Relaxed structures from a DFT study of the intrinsic stacking fault on (111) in a random diamond-cubic Ge0.75Sn0.25 alloy

They can include metastable forms and reference structures, such as a clean host or a free molecule. Learned potentials proposed many of the starting structures, and made any amorphous part.

The alloy (108 Ge and 36 Sn atoms), relaxed in r2SCAN:
144
Lattice="12.5235 -7.2305 0 0 14.4609 0 2.0873 1.2051 20.4832" pbc="T T T"
Ge 8.302 4.781 0.222
Ge 8.187 -2.444 0.337
Ge 2.17 8.406 0.347
Sn 6.268 8.395 0.265
Sn 10.457 1.243 0.434
Sn 0.053 12.052 0.401
Ge 4.174 12.056 0.419
Ge 12.549 -2.28 0.506
Ge 6.118 1.285 0.497
Ge 4.308 4.889 0.508
Ge 10.495 8.379 0.463
Ge 2.104 1.139 0.567
Ge 2.187 8.352 2.839
Sn 8.213 -2.399 2.947
Sn 8.228 4.736 2.885
Ge 10.535 8.576 2.944
Ge 4.113 12.075 2.933
Ge 12.68 -2.376 2.984
Ge 2.129 1.228 3.023
Ge 6.181 1.21 3.005
Ge 10.33 1.285 3.038
Ge 4.203 4.806 3.019
Ge 12.697 4.901 3.012
Sn 6.213 8.369 3.021
Sn 12.59 2.393 3.742
Ge 8.411 9.582 3.726
Ge 4.066 9.711 3.738
Ge 12.63 -4.751 3.791
Ge 6.074 -1.14 3.827
Ge 4.165 2.439 3.841
Ge 2.19 6.028 3.806
Sn 10.501 6.078 3.781
Ge 2.158 13.339 3.803
Sn 10.529 -1.172 3.908
Ge 8.253 2.293 3.911
Ge 6.145 5.933 3.991
Ge 12.7 -4.753 6.328
Ge 6.131 -1.05 6.329
Sn 8.27 9.581 6.334
Ge 2.18 13.416 6.298
Ge 8.291 2.358 6.447
Ge 4.198 2.462 6.375
Ge 10.334 5.916 6.376
Ge 2.162 5.974 6.366
Sn 4.116 9.645 6.391
Ge 10.523 -1.191 6.543
Sn 12.555 2.249 6.499
Ge 6.213 5.933 6.49
Ge 12.625 -2.398 7.203
Ge 2.198 1.273 7.219
Ge 6.185 1.256 7.225
Ge 8.31 4.774 7.227
Sn 12.589 4.915 7.216
Sn 10.582 8.378 7.186
Ge 4.147 12.201 7.157
Sn 8.254 -2.295 7.324
Ge 10.339 1.149 7.306
Ge 4.158 4.768 7.274
Ge 6.211 8.294 7.329
Ge 2.128 8.23 7.381
Ge 12.687 -2.36 9.693
Ge 6.185 1.16 9.745
Ge 8.28 4.912 9.716
Ge 2.222 1.188 9.786
Ge 10.503 1.217 9.773
Ge 4.169 4.778 9.808
Sn 4.156 12.046 9.796
Ge 2.116 8.325 9.864
Ge 6.172 8.399 9.855
Sn 10.319 8.413 9.936
Ge 8.227 -2.424 9.976
Sn 12.519 4.855 9.986
Ge 6.222 6.008 10.533
Ge 12.577 2.283 10.618
Sn 8.328 2.445 10.558
Sn 12.639 -4.766 10.709
Sn 10.504 -1.259 10.695
Ge 6.257 -1.137 10.711
Ge 4.22 2.392 10.663
Ge 2.13 5.989 10.66
Ge 4.109 9.548 10.66
Ge 8.156 9.67 10.742
Ge 10.26 5.94 10.793
Ge 2.134 13.375 10.802
Ge 1.971 5.907 13.144
Ge 4.048 9.725 13.136
Ge 6.131 -1.144 13.172
Ge 4.147 2.377 13.202
Sn 6.329 6.014 13.167
Ge 10.454 6.061 13.249
Ge 8.426 9.623 13.216
Ge 12.552 -4.84 13.323
Ge 10.558 -1.366 13.337
Sn 12.517 2.369 13.266
Sn 8.369 2.496 13.318
Ge 2.111 13.321 13.277
Ge 2.087 3.573 13.937
Ge 12.537 7.23 13.947
Ge 8.474 7.29 14.046
Ge 10.475 -3.704 14.13
Sn 8.363 -0.15 14.111
Ge 12.542 -0.144 14.149
Ge 4.143 0.023 14.098
Ge 6.143 3.568 14.123
Sn 4.017 7.29 14.059
Sn 6.237 10.835 14.089
Ge 2.126 10.946 14.112
Ge 10.465 3.78 14.206
Sn 2.043 3.728 16.527
Ge 4.246 -0.142 16.592
Ge 12.545 0.017 16.633
Ge 6.353 3.633 16.575
Sn 12.434 7.132 16.571
Ge 10.379 -3.592 16.652
Ge 8.441 -0.107 16.704
Ge 10.447 3.571 16.667
Sn 8.329 7.261 16.688
Ge 4.121 7.449 16.672
Ge 2.107 10.829 16.657
Ge 6.255 10.876 16.744
Ge 10.45 1.176 17.315
Ge 12.394 -2.321 17.409
Ge 8.332 -2.423 17.52
Sn 2.183 1.16 17.548
Ge 8.381 4.721 17.502
Ge 12.514 4.673 17.493
Sn 4.309 4.983 17.485
Ge 2.053 8.466 17.523
Ge 6.153 8.521 17.509
Ge 4.188 11.999 17.502
Sn 6.313 1.179 17.556
Ge 10.465 8.553 17.557
Sn 10.279 1.209 19.94
Ge 8.281 -2.354 19.99
Sn 12.505 -2.387 20.045
Ge 8.301 4.81 20.011
Ge 12.472 4.873 19.957
Ge 6.198 8.358 19.971
Ge 10.573 8.386 20.015
Ge 2.192 8.463 20.037
Ge 4.288 11.995 20
Ge 6.211 1.204 20.208
Ge 2.154 1.299 20.17
Sn 4.244 4.83 20.238

The alloy (108 Ge and 36 Sn atoms), relaxed in r2SCAN:
144
Lattice="12.5235 -7.2305 0 0 14.4609 0 -2.0873 1.2051 20.4865" pbc="T T T"
Ge 8.323 4.78 0.231
Ge 8.183 -2.453 0.333
Ge 2.15 8.398 0.34
Sn 6.276 8.41 0.298
Ge 4.166 -2.398 0.434
Sn 10.468 1.235 0.405
Ge 10.494 8.374 0.428
Sn 0.04 12.05 0.39
Ge 6.104 1.271 0.503
Ge 0.017 4.936 0.503
Ge 4.27 4.872 0.486
Ge 2.085 1.132 0.592
Ge 2.151 8.342 2.829
Ge 10.546 -5.882 2.896
Sn 8.225 -2.413 2.944
Sn 8.285 4.73 2.894
Ge 6.172 1.18 3.01
Ge 10.356 1.268 3.001
Ge 0.144 4.837 2.986
Ge 4.154 4.779 2.987
Ge 0.157 12.133 3
Ge 4.103 12.082 2.955
Ge 2.106 1.215 3.059
Sn 6.243 8.402 3.064
Ge 4.03 9.707 3.689
Ge 8.483 -4.874 3.779
Ge 2.128 -1.14 3.835
Ge 8.273 2.253 3.846
Ge 0.069 2.47 3.819
Ge 6.13 5.9 3.843
Ge 2.154 6.025 3.821
Sn 10.538 6.133 3.837
Sn 0.051 9.64 3.766
Ge 6.096 -1.173 3.863
Sn 10.533 -1.171 3.906
Ge 4.155 2.417 3.853
Ge 2.023 -1.062 6.339
Ge 8.348 2.252 6.348
Ge 6.159 5.819 6.285
Sn 3.975 9.61 6.315
Sn 8.546 -4.779 6.409
Ge 6.318 -1.108 6.377
Ge 4.162 2.401 6.397
Ge 0.057 2.46 6.378
Ge 2.053 5.975 6.397
Ge 10.499 -1.192 6.545
Ge 10.549 6.137 6.462
Sn -0.048 9.631 6.538
Sn 6.252 8.279 7.129
Ge 8.393 -2.266 7.231
Ge 6.264 1.235 7.188
Ge 2.075 1.263 7.194
Ge 4.118 4.781 7.191
Sn 8.397 4.762 7.163
Ge 0.041 12.191 7.201
Sn 4.138 -2.272 7.346
Ge 10.326 1.13 7.349
Ge 0.011 4.79 7.283
Ge 10.668 -6.026 7.36
Ge 2.013 8.269 7.412
Ge 8.474 -2.326 9.709
Ge 2.032 1.168 9.725
Ge 6.358 1.229 9.691
Ge 4.105 4.921 9.69
Ge 10.415 1.147 9.845
Ge 0.018 4.789 9.818
Sn 0.018 12.055 9.83
Ge 10.613 -6.037 9.875
Ge 2.005 8.385 9.916
Sn 6.116 8.392 9.893
Sn 8.33 4.831 9.95
Ge 4.075 12.041 9.994
Sn 4.183 2.448 10.511
Ge 10.475 -1.212 10.625
Ge 2.063 5.997 10.568
Sn 8.443 -4.766 10.663
Sn 6.321 -1.22 10.716
Ge 2.112 -1.12 10.721
Ge 8.376 2.292 10.654
Ge 0.087 2.408 10.694
Ge -0.075 9.548 10.66
Ge 6.086 5.935 10.782
Ge 10.478 6.122 10.8
Ge 3.991 9.672 10.762
Ge 10.329 -1.308 13.119
Ge -0.131 9.721 13.135
Ge 1.971 -1.138 13.18
Ge -0.006 2.384 13.22
Sn 2.168 6.005 13.193
Ge 6.285 6.059 13.244
Ge 4.258 9.628 13.231
Sn 8.331 2.372 13.293
Sn 4.211 2.495 13.284
Ge 10.452 6.078 13.273
Ge 8.366 9.623 13.285
Ge 6.379 -1.344 13.352
Ge 10.432 -3.654 13.897
Ge 8.365 7.236 13.938
Sn 4.191 -0.133 14.133
Ge -0.03 0.018 14.088
Ge 1.996 3.559 14.139
Ge 10.477 3.711 14.12
Sn -0.146 7.288 14.064
Ge 4.312 7.291 14.055
Sn 2.062 10.836 14.089
Ge 6.306 10.768 14.127
Ge 8.376 -0.142 14.151
Ge 6.283 3.785 14.215
Sn 10.38 -3.506 16.489
Ge 8.372 0.015 16.632
Ge 2.195 3.628 16.59
Sn 8.258 7.136 16.563
Ge 0.071 14.313 16.584
Ge 4.265 -0.099 16.723
Ge 6.267 3.571 16.675
Ge 10.459 3.592 16.659
Sn 4.157 7.259 16.698
Ge -0.043 7.444 16.678
Ge 2.078 10.876 16.746
Ge 6.203 10.872 16.65
Ge 6.278 1.176 17.326
Ge 8.218 -2.322 17.402
Sn 10.533 -6.068 17.532
Ge 10.404 1.225 17.516
Ge 4.211 4.723 17.532
Ge 8.34 4.673 17.478
Sn 0.121 4.966 17.46
Ge 1.984 8.524 17.528
Ge 0.011 11.998 17.51
Ge 4.152 12.041 17.521
Sn 2.126 1.176 17.567
Ge 6.287 8.555 17.558
Ge 8.296 4.867 19.937
Ge 4.093 -2.352 19.992
Sn 8.324 -2.39 20.034
Sn 6.098 1.205 19.951
Ge 4.127 4.809 20.044
Ge -1.986 8.444 20.021
Ge 2.027 8.364 19.997
Ge 6.389 8.385 20.014
Ge 0.106 11.994 20.012
Ge 2.015 1.204 20.218
Ge -2.023 1.294 20.155
Sn 0.043 4.806 20.212

The alloy (108 Ge and 36 Sn atoms), relaxed in r2SCAN:
144
Lattice="12.5235 -7.2305 0 0 14.4609 0 0 -2.4102 20.486" pbc="T T T"
Ge 8.319 4.794 0.242
Ge 8.17 -2.458 0.336
Sn 6.277 8.403 0.289
Ge 4.161 -2.398 0.425
Sn 10.469 1.224 0.426
Ge 2.158 8.399 0.355
Sn 0.046 12.067 0.37
Ge 10.489 -6.097 0.454
Ge 6.084 1.255 0.484
Ge 0.021 4.925 0.484
Ge 4.284 4.87 0.484
Ge 2.088 1.112 0.596
Ge 2.166 8.35 2.849
Ge 10.54 -5.907 2.934
Ge 4.101 -2.374 2.948
Sn 8.196 -2.423 2.947
Sn 8.264 4.768 2.911
Ge 6.137 1.165 2.985
Ge 10.348 1.26 3.025
Ge 0.147 4.821 2.957
Ge 4.166 4.78 2.98
Ge 0.17 12.163 2.974
Ge 2.109 1.195 3.066
Sn 6.235 8.394 3.052
Sn 0.056 9.677 3.719
Ge 4.059 9.725 3.705
Ge 8.46 -4.887 3.781
Ge 8.222 2.265 3.758
Ge 4.14 2.424 3.848
Ge 0.081 2.458 3.809
Ge 2.158 6.005 3.788
Ge 2.139 -1.155 3.883
Ge 6.073 -1.175 3.888
Sn 10.525 -1.211 3.869
Ge 6.103 5.922 3.909
Sn 10.557 6.1 3.893
Ge 8.184 2.301 6.221
Ge 2.068 5.951 6.343
Sn 4.049 9.727 6.339
Sn 8.504 -4.829 6.407
Ge 2.124 -1.103 6.42
Ge 6.21 -1.148 6.428
Ge 0.103 2.422 6.36
Ge 4.126 2.422 6.391
Ge 6.105 5.89 6.372
Ge 10.477 -1.344 6.491
Ge 10.61 6.082 6.537
Sn 0.053 9.721 6.473
Sn 8.354 4.761 7.131
Ge 8.342 -2.33 7.238
Sn 10.294 1.148 7.227
Ge 2.112 1.241 7.234
Ge 6.182 1.252 7.176
Ge 2.068 8.267 7.223
Ge 10.676 -6.021 7.272
Ge 4.132 -2.271 7.293
Ge 0.039 4.755 7.256
Ge 4.09 4.768 7.273
Sn 6.23 8.322 7.334
Ge 0.143 12.186 7.383
Ge 10.63 -5.947 9.737
Ge 8.443 -2.365 9.722
Ge 6.195 1.327 9.681
Ge 4.12 -2.425 9.788
Ge 2.104 1.2 9.784
Ge 0.043 4.759 9.789
Ge 4.083 4.81 9.832
Sn 2.096 8.376 9.841
Sn 8.212 4.784 9.903
Ge 0.167 12.07 9.892
Sn 10.389 1.232 9.994
Ge 6.172 8.393 9.981
Sn 6.275 -1.139 10.541
Ge 4.148 2.421 10.515
Ge 10.506 -1.33 10.621
Ge 0.073 2.426 10.641
Sn 8.426 -4.843 10.675
Ge 2.167 -1.179 10.704
Ge 2.027 5.91 10.704
Sn 10.529 6.086 10.707
Ge 4.195 9.707 10.69
Ge 8.156 2.335 10.814
Ge 6.074 6.044 10.763
Ge 0.047 9.743 10.773
Ge 12.424 -4.908 13.132
Ge 2.077 -1.213 13.225
Sn 4.251 2.413 13.155
Ge 6.337 6.002 13.234
Ge 1.961 6.089 13.17
Ge 4.056 9.702 13.156
Ge 8.473 -4.964 13.322
Sn 10.439 -1.248 13.27
Sn 6.3 -1.105 13.305
Ge 8.362 2.455 13.267
Ge 10.449 6.009 13.317
Ge 0.021 9.696 13.253
Ge 12.515 -7.254 13.905
Ge 10.456 3.618 13.945
Sn 6.281 -3.75 14.106
Ge 4.08 -0.028 14.127
Sn 1.947 3.665 14.097
Ge 6.386 3.677 14.072
Sn 4.15 7.225 14.09
Ge 8.383 7.157 14.126
Ge 0.044 7.332 14.12
Ge 2.058 10.869 14.07
Ge 10.459 -3.756 14.15
Ge 8.389 0.17 14.213
Sn 12.466 -7.106 16.495
Ge 10.456 -3.602 16.636
Ge 4.284 0.027 16.579
Sn 10.348 3.515 16.57
Ge 8.283 7.261 16.646
Ge 2.154 10.699 16.567
Ge 6.353 -3.717 16.702
Ge 8.364 -0.045 16.674
Sn 6.238 3.644 16.711
Ge 2.046 3.822 16.704
Ge 0.02 7.211 16.663
Ge 4.163 7.263 16.745
Ge 8.363 -2.442 17.325
Ge 10.298 -5.941 17.411
Sn 4.213 -2.438 17.535
Ge 12.492 -2.389 17.521
Ge 6.307 1.105 17.53
Ge 10.429 1.055 17.5
Sn 2.215 1.343 17.48
Ge 4.069 4.912 17.535
Ge 8.376 4.941 17.549
Ge 2.098 8.383 17.506
Ge 6.236 8.425 17.518
Sn 0.099 12.017 17.519
Sn 10.402 -6.016 20.047
Sn 8.185 -2.415 19.952
Ge 6.222 1.186 20.043
Ge 10.381 1.246 19.963
Ge 4.114 4.747 19.998
Ge 0.107 4.827 20.029
Ge 8.48 4.771 20.005
Ge 2.194 8.374 20.009
Ge 6.175 8.488 19.988
Ge 0.061 -2.309 20.141
Ge 4.094 -2.422 20.185
Sn 2.143 1.175 20.229

The alloy (108 Ge and 36 Sn atoms), relaxed in r2SCAN:
144
Lattice="12.5235 -7.2305 0 0 14.4609 0 -2.0873 1.2051 20.4814" pbc="T T T"
Ge 8.313 4.79 0.249
Ge 8.18 -2.436 0.341
Ge 2.165 8.39 0.323
Sn 6.283 8.402 0.314
Sn 10.458 1.235 0.448
Ge 10.493 8.378 0.419
Sn 0.056 12.047 0.374
Ge 4.164 -2.404 0.453
Ge 6.092 1.278 0.49
Ge 0.014 4.939 0.521
Ge 4.279 4.878 0.504
Ge 2.081 1.12 0.618
Ge 2.17 8.333 2.805
Ge 10.539 -5.884 2.884
Sn 8.21 -2.383 2.95
Sn 8.256 4.753 2.917
Ge 6.142 1.198 2.982
Ge 0.137 4.838 3.001
Ge 4.154 4.786 3.008
Ge 0.169 12.125 2.983
Ge 4.101 12.079 2.982
Ge 2.094 1.202 3.088
Ge 10.327 1.276 3.053
Sn 6.248 8.394 3.084
Sn 0.072 9.627 3.723
Ge 4.044 9.692 3.706
Ge 8.481 -4.849 3.751
Ge 8.213 2.278 3.838
Ge 0.054 2.464 3.818
Ge 2.153 6.024 3.823
Sn 10.549 6.12 3.797
Ge 2.122 -1.157 3.874
Sn 10.526 -1.177 3.928
Ge 6.079 -1.133 3.862
Ge 4.138 2.42 3.86
Ge 6.11 5.911 3.92
Ge 0.047 2.45 6.348
Ge 8.186 2.355 6.31
Sn 4.045 9.556 6.319
Sn 8.55 -4.722 6.351
Ge 2.095 -1.137 6.379
Ge 6.203 -0.999 6.356
Ge 4.117 2.413 6.381
Ge 2.07 5.95 6.373
Ge 6.132 5.864 6.364
Ge 10.6 6.116 6.391
Sn 0.106 9.544 6.466
Ge 10.471 -1.167 6.553
Ge 2.074 3.597 7.15
Sn 10.322 3.639 7.135
Sn 6.242 -3.477 7.2
Ge 8.336 0.038 7.226
Ge 4.12 0.059 7.209
Ge 6.184 3.537 7.192
Sn 8.322 7.109 7.176
Ge 10.65 -3.52 7.329
Ge 0.06 0.088 7.259
Ge 4.126 7.062 7.262
Ge 2.09 11.008 7.279
Ge 0.055 7.097 7.365
Ge 4.062 -0.029 9.719
Ge 8.395 0.026 9.74
Ge 6.3 3.595 9.693
Ge 1.966 3.685 9.66
Ge 10.563 -3.517 9.827
Ge 0.016 0.096 9.808
Ge 4.17 7.131 9.788
Ge 6.161 10.786 9.814
Sn 10.428 3.596 9.906
Sn 8.364 7.091 9.944
Ge 0.032 7.187 9.865
Sn 2.105 10.849 9.902
Sn 4.112 2.453 10.512
Ge 2.081 5.995 10.541
Ge 10.456 -1.153 10.618
Ge 8.235 2.357 10.623
Sn 8.372 -4.711 10.696
Sn 6.233 -1.216 10.693
Ge 2.034 -1.078 10.668
Ge 0.031 2.467 10.666
Ge 6.159 5.875 10.691
Ge -0.002 9.507 10.727
Ge 4.261 9.499 10.687
Ge 10.617 6.058 10.805
Ge 10.31 -1.284 13.128
Ge 1.973 -1.14 13.157
Ge -0.016 2.4 13.219
Sn 2.171 6.007 13.185
Ge 6.32 6.036 13.198
Ge 4.331 9.583 13.196
Ge -0.103 9.703 13.197
Ge 6.348 -1.353 13.349
Sn 8.308 2.397 13.282
Sn 4.199 2.5 13.295
Ge 10.492 6.066 13.291
Ge 8.36 9.623 13.324
Ge 10.424 -3.638 13.905
Ge 8.385 7.221 13.938
Ge 4.344 7.262 14.035
Sn 4.177 -0.13 14.143
Ge 8.347 -0.129 14.133
Ge -0.012 0.025 14.094
Ge 1.985 3.567 14.147
Ge 10.482 3.701 14.136
Sn -0.147 7.269 14.1
Sn 2.116 10.822 14.059
Ge 6.273 3.793 14.224
Ge 6.313 10.765 14.158
Sn 10.381 -3.497 16.498
Ge 8.363 0.022 16.62
Ge 2.189 3.631 16.6
Sn 8.266 7.125 16.566
Ge 0.081 14.314 16.584
Ge 4.26 -0.101 16.736
Ge 6.263 3.578 16.683
Ge 10.457 3.586 16.671
Sn 4.174 7.248 16.678
Ge -0.042 7.432 16.71
Ge 2.107 10.869 16.726
Ge 6.204 10.877 16.67
Ge 6.276 1.181 17.323
Ge 8.219 -2.312 17.405
Sn 10.541 -6.067 17.524
Ge 10.399 1.221 17.525
Ge 4.21 4.725 17.535
Ge 8.34 4.667 17.5
Sn 0.123 4.956 17.497
Ge 2.003 8.515 17.511
Ge 0.03 11.988 17.487
Ge 4.158 12.039 17.542
Sn 2.126 1.176 17.577
Ge 6.295 8.551 17.551
Sn 6.098 1.216 19.946
Ge 4.097 -2.355 20.013
Sn 8.323 -2.38 20.037
Ge 4.125 4.814 20.042
Ge 8.292 4.864 19.962
Ge -1.992 8.445 20.034
Ge 2.044 8.358 19.98
Ge 6.393 8.384 20.006
Ge 0.122 11.984 19.992
Ge -2.019 1.295 20.147
Ge 2.009 1.197 20.224
Sn 0.048 4.8 20.248

The alloy (108 Ge and 36 Sn atoms), relaxed in r2SCAN:
144
Lattice="12.5235 -7.2305 0 0 14.4609 0 0 -2.4102 20.4788" pbc="T T T"
Ge 8.177 -2.429 0.335
Ge 8.315 4.793 0.259
Ge 2.17 8.39 0.335
Sn 6.283 8.399 0.322
Ge 10.501 -6.086 0.425
Sn 10.454 1.233 0.448
Sn 0.052 12.053 0.378
Ge 4.167 -2.406 0.452
Ge 6.09 1.271 0.485
Ge 0.013 4.936 0.522
Ge 4.283 4.874 0.501
Ge 2.083 1.122 0.605
Ge 2.18 8.329 2.818
Ge 10.551 -5.893 2.9
Sn 8.209 -2.376 2.941
Sn 8.258 4.762 2.929
Ge 4.11 -2.389 2.981
Ge 6.14 1.189 2.982
Ge 0.141 4.835 3
Ge 4.156 4.781 2.997
Ge 0.167 12.127 2.984
Ge 2.101 1.202 3.075
Ge 10.323 1.276 3.052
Sn 6.248 8.381 3.094
Ge 8.48 -4.843 3.724
Sn 0.072 9.626 3.706
Ge 4.051 9.689 3.728
Ge 8.205 2.284 3.833
Ge 4.14 2.425 3.849
Ge 0.072 2.468 3.825
Ge 2.16 6.015 3.823
Sn 10.555 6.113 3.839
Ge 2.13 -1.158 3.855
Sn 10.53 -1.176 3.918
Ge 6.079 -1.139 3.878
Ge 6.098 5.898 3.937
Sn 8.548 -4.705 6.315
Ge 2.105 -1.13 6.349
Ge 8.177 2.364 6.305
Sn 4.054 9.559 6.35
Ge 6.206 -1.005 6.377
Ge 4.119 2.429 6.367
Ge 0.078 2.462 6.359
Ge 6.113 5.848 6.385
Ge 2.085 5.939 6.376
Ge 10.613 6.101 6.444
Sn 0.114 9.545 6.442
Ge 10.485 -1.159 6.538
Sn 8.305 7.123 7.11
Ge 0.098 0.099 7.249
Ge 4.111 0.089 7.181
Ge 8.352 0.051 7.205
Ge 6.175 3.519 7.237
Ge 2.103 3.606 7.211
Sn 10.325 3.602 7.154
Sn 6.256 -3.486 7.251
Ge 10.653 -3.52 7.288
Ge 0.081 7.097 7.337
Ge 4.113 7.058 7.301
Ge 2.082 11.025 7.259
Ge 8.413 0.012 9.707
Ge 4.059 0.115 9.684
Ge 10.585 -3.523 9.77
Ge 0.131 0.153 9.784
Ge 6.196 3.524 9.77
Ge 2.093 3.666 9.763
Ge 4.124 7.133 9.843
Ge 0.063 7.153 9.827
Ge 6.165 -3.656 9.881
Sn 10.406 3.434 9.923
Sn 8.192 7.146 9.853
Sn 2.087 10.891 9.878
Ge 4.114 2.429 10.501
Ge 10.481 -1.162 10.552
Sn 6.2 -1.136 10.554
Ge 0.058 2.501 10.627
Sn 8.412 -4.705 10.736
Ge 2.119 -1.04 10.713
Ge 8.185 2.29 10.705
Ge 6.1 5.852 10.714
Ge 2.065 6.002 10.658
Sn 10.566 6.07 10.745
Ge 4.214 9.517 10.666
Ge 0.048 9.441 10.76
Ge 12.417 -4.9 13.135
Ge 2.065 -1.191 13.243
Sn 10.429 -1.197 13.236
Sn 4.238 2.407 13.155
Ge 8.389 2.433 13.203
Ge 6.357 5.957 13.21
Ge 1.971 6.103 13.156
Ge 4.077 9.626 13.15
Sn 6.281 -1.101 13.327
Ge 0.02 9.616 13.256
Ge 8.466 -4.956 13.371
Ge 10.468 5.991 13.357
Ge 12.511 -7.244 13.944
Ge 10.47 3.587 13.941
Ge 6.41 3.64 14.043
Ge 2.065 10.839 14.019
Sn 6.262 -3.756 14.121
Ge 10.458 -3.723 14.129
Sn 1.942 3.676 14.091
Ge 8.39 7.14 14.128
Sn 4.175 7.174 14.112
Ge 4.067 -0.026 14.159
Ge 8.381 0.178 14.209
Ge 0.05 7.3 14.165
Sn 12.464 -7.097 16.526
Ge 2.16 10.69 16.532
Ge 10.458 -3.577 16.619
Ge 4.275 0.03 16.607
Sn 10.351 3.503 16.567
Ge 8.282 7.259 16.65
Ge 6.34 -3.717 16.716
Ge 8.36 -0.036 16.671
Sn 6.255 3.632 16.686
Ge 2.044 3.836 16.704
Ge 0.023 7.197 16.693
Ge 4.181 7.246 16.76
Ge 8.357 -2.431 17.307
Ge 10.291 -5.916 17.4
Ge 12.488 -2.39 17.544
Ge 6.305 1.11 17.534
Ge 10.427 1.052 17.508
Sn 2.211 1.362 17.496
Ge 4.087 4.898 17.529
Ge 8.381 4.938 17.548
Ge 2.11 8.382 17.498
Ge 6.241 8.424 17.536
Sn 0.108 12.008 17.506
Sn 4.2 -2.441 17.55
Sn 8.182 -2.396 19.93
Sn 10.403 -5.993 20.037
Ge 6.218 1.198 20.044
Ge 10.378 1.249 19.968
Ge 4.13 4.741 19.989
Ge 0.098 4.832 20.048
Ge 8.481 4.773 20.006
Ge 2.205 8.375 20.002
Ge 6.184 8.489 20.009
Ge 0.071 -2.319 20.132
Ge 4.093 -2.421 20.205
Sn 2.135 1.192 20.243

The alloy (108 Ge and 36 Sn atoms), relaxed in r2SCAN:
144
Lattice="12.5235 -7.2305 0 0 14.4609 0 2.0873 1.2051 20.4822" pbc="T T T"
Ge 8.179 -2.424 0.329
Ge 8.312 4.786 0.254
Ge 2.172 8.389 0.326
Sn 6.275 8.396 0.307
Ge 10.498 8.383 0.425
Sn 0.057 12.05 0.38
Ge 4.166 12.055 0.448
Ge 12.536 -2.288 0.534
Sn 10.447 1.234 0.458
Ge 6.094 1.275 0.478
Ge 4.285 4.876 0.493
Ge 2.084 1.126 0.614
Ge 2.187 8.33 2.814
Sn 8.209 -2.37 2.937
Sn 8.25 4.746 2.929
Ge 10.547 8.585 2.893
Ge 12.661 -2.395 3.016
Ge 6.143 1.188 2.979
Ge 4.165 4.781 2.999
Ge 12.698 4.899 2.989
Ge 4.104 12.071 2.97
Ge 2.095 1.203 3.077
Ge 10.318 1.278 3.066
Sn 6.238 8.377 3.068
Sn 12.6 2.393 3.703
Ge 8.459 9.615 3.698
Ge 4.059 9.694 3.723
Ge 4.135 2.412 3.836
Ge 2.164 6.012 3.818
Sn 10.544 6.122 3.788
Ge 12.591 -4.767 3.85
Sn 10.522 -1.175 3.937
Ge 6.067 -1.145 3.862
Ge 8.199 2.273 3.871
Ge 6.108 5.907 3.945
Ge 2.137 13.309 3.863
Ge 4.103 2.399 6.345
Sn 4.068 9.574 6.344
Sn 8.506 9.739 6.283
Ge 12.592 -4.792 6.402
Ge 6.181 -1.026 6.359
Ge 8.156 2.343 6.357
Sn 12.634 2.299 6.438
Ge 2.087 5.929 6.363
Ge 6.118 5.869 6.399
Ge 10.597 6.112 6.377
Ge 2.118 13.331 6.364
Ge 10.458 -1.181 6.563
Sn 10.327 3.63 7.096
Ge 8.296 -0.004 7.234
Ge 4.129 0.078 7.24
Ge 6.118 3.526 7.198
Ge 2.119 3.593 7.206
Sn 8.327 7.129 7.161
Ge 2.085 11.019 7.236
Ge 10.601 -3.558 7.276
Ge 12.599 -0.157 7.316
Ge 4.1 7.081 7.284
Ge 12.603 7.275 7.253
Sn 6.261 10.985 7.302
Ge 10.366 -3.673 9.737
Ge 8.18 -0.108 9.741
Ge 6.072 3.624 9.694
Ge 2.162 3.668 9.749
Ge 12.648 -0.056 9.793
Ge 4.138 0.051 9.785
Ge 4.164 7.212 9.815
Ge 12.603 7.169 9.788
Sn 2.185 10.886 9.844
Sn 10.517 3.605 9.852
Sn 8.344 7.211 9.93
Ge 6.268 10.866 9.957
Ge 6.142 -1.206 10.641
Ge 12.628 2.267 10.638
Ge 4.142 2.413 10.637
Sn 8.168 2.364 10.6
Ge 6.13 5.926 10.576
Ge 2.134 6.016 10.637
Sn 12.528 -4.813 10.653
Sn 10.43 -1.226 10.668
Ge 4.291 9.572 10.685
Ge 8.355 9.742 10.713
Ge 2.134 13.363 10.726
Ge 10.594 6.064 10.758
Ge 6.134 -1.154 13.137
Ge 1.982 5.928 13.14
Ge 4.138 2.391 13.199
Sn 6.314 6 13.209
Ge 10.578 6.107 13.239
Ge 4.086 9.717 13.168
Ge 8.503 9.655 13.21
Ge 2.112 13.319 13.243
Ge 12.531 -4.846 13.301
Ge 10.53 -1.355 13.332
Sn 12.545 2.383 13.284
Sn 8.347 2.496 13.358
Ge 2.066 3.581 13.902
Ge 8.525 7.289 13.981
Ge 12.599 7.258 14.021
Sn 8.347 -0.151 14.135
Ge 12.533 -0.14 14.129
Ge 4.148 0.017 14.06
Sn 4.018 7.294 14.108
Sn 6.28 10.834 14.088
Ge 2.154 10.957 14.124
Ge 10.502 -3.682 14.167
Ge 6.129 3.565 14.173
Ge 10.477 3.806 14.168
Sn 2.02 3.726 16.497
Ge 4.248 -0.152 16.562
Ge 12.538 0.02 16.617
Ge 6.342 3.632 16.619
Ge 10.443 3.585 16.638
Sn 12.461 7.141 16.627
Sn 8.345 7.256 16.64
Ge 10.389 -3.581 16.679
Ge 8.431 -0.113 16.728
Ge 4.12 7.449 16.714
Ge 2.115 10.832 16.668
Ge 6.274 10.872 16.743
Ge 10.444 1.187 17.295
Ge 12.395 -2.308 17.418
Ge 8.332 -2.427 17.546
Sn 2.213 1.172 17.549
Ge 8.384 4.729 17.506
Ge 12.512 4.666 17.5
Sn 4.275 4.97 17.496
Ge 2.041 8.465 17.532
Ge 6.175 8.514 17.504
Ge 4.201 11.995 17.498
Sn 6.294 1.167 17.567
Ge 10.46 8.552 17.558
Sn 10.27 1.223 19.92
Ge 8.272 -2.357 20.015
Sn 12.498 -2.375 20.047
Ge 8.303 4.814 20.024
Ge 12.465 4.86 19.967
Ge 6.215 8.353 19.968
Ge 10.563 8.384 20.016
Ge 2.177 8.452 20.048
Ge 4.294 11.987 19.999
Ge 6.18 1.193 20.219
Ge 2.16 1.299 20.161
Sn 4.216 4.808 20.249
